Relaxed structures: Pca21 HfO2(100) on C2/c LuNbO4(010)

1 cell of HfO2(100) on 1 of LuNbO4(010), with [010] along [001]; the film is strained by +4.8% and −2.4% in the plane and −0.5% along its normal. The learned potential PET-MAD placed the film on the substrate, for up to three pairs of terminations. DFT then relaxed up to 6 Å on each side of the interface, with the rest of the substrate held and the rest of the film rigid, and the same atoms of each slab alone.

The interface (14 Hf, 8 Lu, 8 Nb and 60 O atoms), relaxed in r2SCAN+rVV10:
90
Lattice="5.0189 0 0 0.3461 5.1506 0 0 0 53.76" pbc="T T F"
O 2.729 1.109 7.316
O 5.15 4.057 7.32
Nb 3.762 0.005 8.348
Lu 1.424 2.579 8.316
O 4.988 1.246 9.192
O 2.89 3.906 9.186
O 2.425 1.306 9.988
O 0.434 3.845 9.992
Nb 1.255 0.002 10.768
Lu 3.938 2.576 11.003
O 5.065 0.864 11.882
O 2.81 4.286 11.88
O 2.639 1.707 12.724
O 5.235 3.443 12.724
Lu 3.764 0 13.634
Nb 1.428 2.575 13.832
O 0.281 1.284 14.668
O 2.575 3.867 14.668
O 2.79 1.284 15.35
O 5.084 3.867 15.35
Nb 3.937 2.575 16.186
Lu 1.255 0 16.383
O 0.13 1.707 17.294
O 2.726 3.443 17.294
O 2.553 0.868 18.079
O 0.303 4.283 18.079
Lu 1.428 2.575 18.989
Nb 3.764 0 19.187
O 4.911 1.291 20.023
O 2.963 3.86 20.023
O 2.402 1.291 20.705
O 0.454 3.86 20.705
Nb 1.255 0 21.541
Lu 3.937 2.575 21.738
O 5.062 0.868 22.649
O 2.812 4.283 22.649
O 2.642 1.713 23.418
O 5.237 3.44 23.436
Lu 4.117 5.147 24.342
Nb 1.433 2.567 24.539
O 0.313 1.253 25.343
O 2.579 3.85 25.432
O 2.816 1.31 26.009
O 5.081 3.859 26.063
Nb 3.926 2.585 26.903
Lu 1.297 0.008 27.101
O 0.233 1.76 27.901
O 2.97 3.648 28.139
O 2.595 1.115 28.608
O 0.551 4.262 28.866
Hf 1.46 2.514 29.58
Hf 4.046 5.093 29.865
O 4.849 1.64 30.454
O 2.624 3.813 30.812
O 2.434 1.249 31.186
O 5.041 4.237 31.576
Hf 3.832 2.504 32.144
Hf 1.654 5.116 32.448
O 0.447 1.769 33.056
O 2.956 3.827 33.492
O 2.795 1.254 33.727
O 0.625 4.365 34.192
Hf 1.486 2.541 34.762
Hf 3.998 5.092 35.101
O 4.804 1.756 35.618
O 2.573 3.823 36.111
O 2.4 1.248 36.324
O 4.977 4.331 36.818
Hf 3.826 2.516 37.334
Hf 1.658 5.116 37.674
O 0.454 1.791 38.243
O 2.959 3.814 38.734
O 2.788 1.237 38.899
O 0.625 4.365 39.389
Hf 1.486 2.541 39.959
Hf 3.998 5.092 40.299
O 4.804 1.756 40.815
O 2.589 3.845 41.232
O 2.425 1.228 41.666
O 4.989 4.279 42.023
Hf 3.886 2.567 42.525
Hf 1.625 5.064 42.934
O 0.253 1.594 43.576
O 2.583 3.482 43.756
O 2.518 0.92 44.556
O 0.307 4.112 44.668
Hf 1.385 2.507 45.32
Hf 4.045 5.067 45.759
O 5.041 1.345 46.325
O 2.708 3.667 46.397

The strained slab of Pca21 HfO2(100) alone (14 Hf and 28 O atoms), relaxed in r2SCAN+rVV10:
42
Lattice="5.0189 0 0 0.3461 5.1506 0 0 0 32" pbc="T T F"
O 2.537 1.204 7.146
O 0.262 3.882 7.285
Hf 1.433 2.496 8.136
Hf 4.064 5.126 8.238
O 4.933 1.462 8.93
O 2.705 3.781 9.129
O 2.492 1.214 9.726
O 5.127 4.109 9.997
Hf 3.856 2.5 10.6
Hf 1.634 5.118 10.892
O 0.429 1.731 11.532
O 2.946 3.82 11.899
O 2.791 1.255 12.23
O 0.624 4.356 12.659
Hf 1.484 2.532 13.229
Hf 3.996 5.084 13.569
O 4.803 1.748 14.085
O 2.571 3.814 14.579
O 2.398 1.24 14.791
O 4.976 4.322 15.286
Hf 3.824 2.508 15.802
Hf 1.657 5.107 16.141
O 0.452 1.782 16.711
O 2.957 3.805 17.201
O 2.786 1.229 17.366
O 0.624 4.356 17.857
Hf 1.484 2.532 18.427
Hf 3.996 5.084 18.766
O 4.803 1.748 19.283
O 2.587 3.836 19.699
O 2.423 1.219 20.134
O 4.987 4.27 20.49
Hf 3.885 2.558 20.993
Hf 1.623 5.056 21.401
O 0.251 1.585 22.044
O 2.581 3.473 22.224
O 2.517 0.912 23.024
O 0.305 4.103 23.135
Hf 1.384 2.499 23.788
Hf 4.043 5.058 24.227
O 5.04 1.336 24.793
O 2.707 3.658 24.864
